Relaxed surfaces of HfScN2 (P4/mmm)

Miller indices refer to the conventional cell with roughly a = 3.2 Å, c = 4.5 Å. A slab's termination, or an adsorbate's site, needn't be the most stable one. Unless it was free, the lattice is the bulk crystal's, which may come from another functional.

A (110) slab with O added as an adsorbate (8 Hf, 16 N, 1 O and 8 Sc atoms), relaxed in RPBE with the first 16 atoms held:
33
Lattice="4.5407 4.5559 0 -4.5407 4.5559 0 0 0 21.8339" pbc="T T F"
N -2.27 2.278 6.229
N 2.27 2.278 6.229
N 0 0 6.251
Sc -2.27 4.556 6.327
N 0 4.556 6.251
Sc 2.27 4.556 6.327
Hf 0 2.278 6.369
Hf 0 6.834 6.369
N 0 2.278 8.468
N -2.27 4.556 8.492
N 2.27 4.556 8.492
N 0 6.834 8.468
Hf 0 0 8.575
Sc -2.27 2.278 8.563
Sc 2.27 2.278 8.563
Hf 0 4.556 8.575
N 0 0 10.787
Hf 0 2.247 10.807
Sc -2.307 4.556 10.844
Sc 2.307 4.556 10.844
Hf 0 6.865 10.807
N -2.27 2.278 10.863
N 2.27 2.278 10.863
N 0 4.556 10.875
N 0 2.312 13.042
Hf 0 4.556 12.995
N 0 6.8 13.042
Sc -2.27 2.278 13.079
Sc 2.27 2.278 13.079
N -2.214 4.556 13.073
N 2.214 4.556 13.074
Hf -4.54 4.556 13.53
O -4.535 4.556 15.329

A (110) slab with O added as an adsorbate (8 Hf, 16 N, 1 O and 8 Sc atoms), relaxed in RPBE with the first 16 atoms held:
33
Lattice="4.5407 4.5559 0 -4.5407 4.5559 0 0 0 21.8339" pbc="T T F"
N -2.27 2.278 6.229
N 2.27 2.278 6.229
N 0 0 6.251
Sc -2.27 4.556 6.327
N 0 4.556 6.251
Sc 2.27 4.556 6.327
Hf 0 2.278 6.369
Hf 0 6.834 6.369
N 0 2.278 8.468
N -2.27 4.556 8.492
N 2.27 4.556 8.492
N 0 6.834 8.468
Hf 0 0 8.575
Sc -2.27 2.278 8.563
Sc 2.27 2.278 8.563
Hf 0 4.556 8.575
Hf 0.028 2.254 10.798
N 2.268 2.28 10.814
Sc 2.299 4.53 10.844
Sc -2.291 4.577 10.821
N 0.016 4.566 10.844
N 2.262 6.825 10.829
Hf -0.034 6.87 10.803
N 4.533 4.558 10.901
N -0.068 2.387 12.924
N -2.153 4.482 12.942
Sc -2.256 2.301 13.014
Hf 0.014 4.579 12.952
N -0.016 6.835 13.132
N 2.257 4.562 13.174
Hf 4.531 4.558 13.31
Sc -2.458 6.642 13.493
O 0.908 0.922 14.78

A (110) slab (8 Hf, 16 N and 8 Sc atoms), relaxed in RPBE with the first 16 atoms held:
32
Lattice="4.5407 4.5559 0 -4.5407 4.5559 0 0 0 21.8339" pbc="T T F"
N -2.27 2.278 6.229
N 2.27 2.278 6.229
N 0 0 6.251
Sc -2.27 4.556 6.327
N 0 4.556 6.251
Sc 2.27 4.556 6.327
Hf 0 2.278 6.369
Hf 0 6.834 6.369
N 0 2.278 8.468
N -2.27 4.556 8.492
N 2.27 4.556 8.492
N 0 6.834 8.468
Hf 0 0 8.575
Sc -2.27 2.278 8.563
Sc 2.27 2.278 8.563
Hf 0 4.556 8.575
N -2.27 2.278 10.843
Hf 0 2.278 10.765
N 2.27 2.278 10.843
Sc -2.27 4.556 10.776
Sc 2.27 4.556 10.776
Hf 0 6.834 10.765
N 0 0 10.868
N 0 4.556 10.868
Hf 0 0 12.966
Sc -2.27 2.278 13.009
Sc 2.27 2.278 13.009
Hf 0 4.556 12.966
N 0 2.278 13.086
N -2.27 4.556 13.105
N 2.27 4.556 13.105
N 0 6.834 13.086
